Relaxed structures from a DFT study of the aqueous cleavage of the Si-O bond of Si(OSiH3)F2-OSiH3 (a cluster model of SiO2) by HF; 4 further explicit waters

They can include metastable forms and fragments. Learned potentials proposed many of the starting structures.

The reactants' complex (3 F, 15 H, 6 O and 3 Si atoms, singlet), relaxed in B3LYP-D4 in a continuum of water:
27
pbc="F F F"
F -1.133 1.205 0.855
Si 0.187 1.022 1.732
F -0.207 1.714 3.122
O 1.405 1.854 1.131
Si 2.769 2.005 0.201
O 0.458 -0.519 2.036
Si 1.304 -1.923 1.786
F 0.74 -0.196 -0.913
O -0.406 1.935 -2.209
O -2.693 0.443 -2.39
O -2.47 -2.124 1.101
O -1.234 -1.447 -1.195
H 3.601 3.049 0.84
H 3.501 0.722 0.172
H 2.392 2.427 -1.163
H 2.674 -1.601 1.332
H 0.605 -2.756 0.788
H 1.351 -2.628 3.086
H -0.186 -0.808 -1.022
H 0.07 2.134 -3.029
H 0.117 1.226 -1.774
H -2.939 0.258 -3.309
H -1.925 1.067 -2.442
H -2.211 -3.012 1.395
H -2.253 -1.547 1.85
H -1.863 -0.819 -1.655
H -1.658 -1.684 -0.325

The products' complex (3 F, 15 H, 6 O and 3 Si atoms, singlet), relaxed in B3LYP-D4 in a continuum of water:
27
pbc="F F F"
F -1.764 -3.146 -1.008
Si -0.662 -2.007 -0.602
F 0.438 -3.247 -0.194
O -0.674 -1.425 0.958
Si 0.015 -1.98 2.364
O 0.893 2.017 0.137
Si 2.242 1.849 1.098
F -1.773 -0.805 -1.073
O -1.427 1.265 1.115
O -1.886 1.363 -2.735
O 0.414 -1.407 -1.746
O 0.616 1.11 -2.254
H -0.527 -3.314 2.715
H -0.358 -1.001 3.41
H 1.489 -2.047 2.258
H 2.31 0.481 1.667
H 3.406 2.098 0.22
H 2.211 2.835 2.205
H -2.312 2.134 -2.329
H -1.529 1.466 2.058
H -1.305 0.29 1.069
H -0.003 1.787 0.541
H -2.089 0.609 -2.143
H 0.592 0.1 -2.097
H 1.255 -1.887 -1.8
H -0.352 1.343 -2.504
H 0.778 1.518 -1.33

An intermediate (3 F, 15 H, 6 O and 3 Si atoms, singlet), relaxed in B3LYP-D4 in a continuum of water:
27
pbc="F F F"
F -1.372 0.556 1.816
Si 0.022 -0.39 1.839
F -0.199 -0.65 3.442
O -0.648 -1.443 0.728
Si -0.053 -2.831 0.032
O 0.94 0.909 1.328
Si 2.566 1.049 1.01
F 1.438 -1.37 1.931
O -2.768 -0.454 -0.719
O 0.759 -0.033 -2.691
O -0.451 2.861 -0.031
O -1.308 1.302 -1.866
H 1.2 -2.566 -0.712
H -1.096 -3.281 -0.919
H 0.17 -3.885 1.048
H 2.774 2.454 0.591
H 3.382 0.77 2.213
H 2.961 0.149 -0.1
H 1.399 -0.22 -1.984
H -2.112 -0.809 -0.072
H -3.478 -0.065 -0.185
H 0.497 -0.908 -3.023
H -0.027 2.221 0.588
H -0.989 1.957 -1.136
H -1.172 3.272 0.472
H -0.494 0.778 -2.183
H -1.942 0.625 -1.416

An intermediate (3 F, 15 H, 6 O and 3 Si atoms, singlet), relaxed in B3LYP-D4 in a continuum of water:
27
pbc="F F F"
F -1.095 -0.386 2.631
Si -1.156 0.209 1.046
F -2.358 1.301 1.508
O -2.23 -0.994 0.506
Si -2.427 -1.872 -0.85
O 0.331 -0.673 0.672
Si 0.951 -1.945 1.533
F -1.052 0.991 -0.471
O 1.81 0.153 -1.185
O 2.17 2.412 0.098
O 0.08 1.639 1.7
O 0.015 0.68 -2.945
H -1.162 -2.526 -1.281
H -3.432 -2.932 -0.582
H -2.917 -1.045 -1.986
H -0.067 -2.993 1.779
H 2.03 -2.515 0.687
H 1.545 -1.514 2.821
H 2.071 1.051 -0.813
H 1.18 -0.233 -0.441
H 1.2 0.329 -1.987
H 2.012 3.24 -0.384
H 3.009 2.542 0.572
H 0.828 1.913 1.108
H -0.401 2.453 1.923
H -0.308 -0.086 -3.445
H -0.626 0.803 -2.215

An intermediate (3 F, 15 H, 6 O and 3 Si atoms, singlet), relaxed in B3LYP-D4 in a continuum of water:
27
pbc="F F F"
F -2.491 0.137 -1.527
Si -1.118 -0.511 -0.817
F -1.034 -1.781 -1.917
O -0.014 0.468 -1.675
Si -0.013 1.368 -3.034
O 0.449 -1.171 0.038
Si 2.022 -0.731 -0.426
F -1.985 -1.456 0.264
O 0.298 2.973 0.228
O 0.142 -2.52 2.249
O -1.192 0.802 0.508
O -0.881 -0.014 2.987
H -0.915 2.543 -2.92
H -0.432 0.575 -4.22
H 1.373 1.853 -3.254
H 2.278 -1.109 -1.827
H 2.29 0.694 -0.162
H 2.865 -1.557 0.472
H 0.955 -2.871 2.647
H 1.227 2.726 0.09
H 0.306 3.523 1.028
H 0.332 -1.748 0.86
H -0.47 -3.273 2.196
H -1.108 0.499 1.465
H -0.607 1.607 0.387
H -1.717 -0.089 3.474
H -0.559 -0.937 2.884
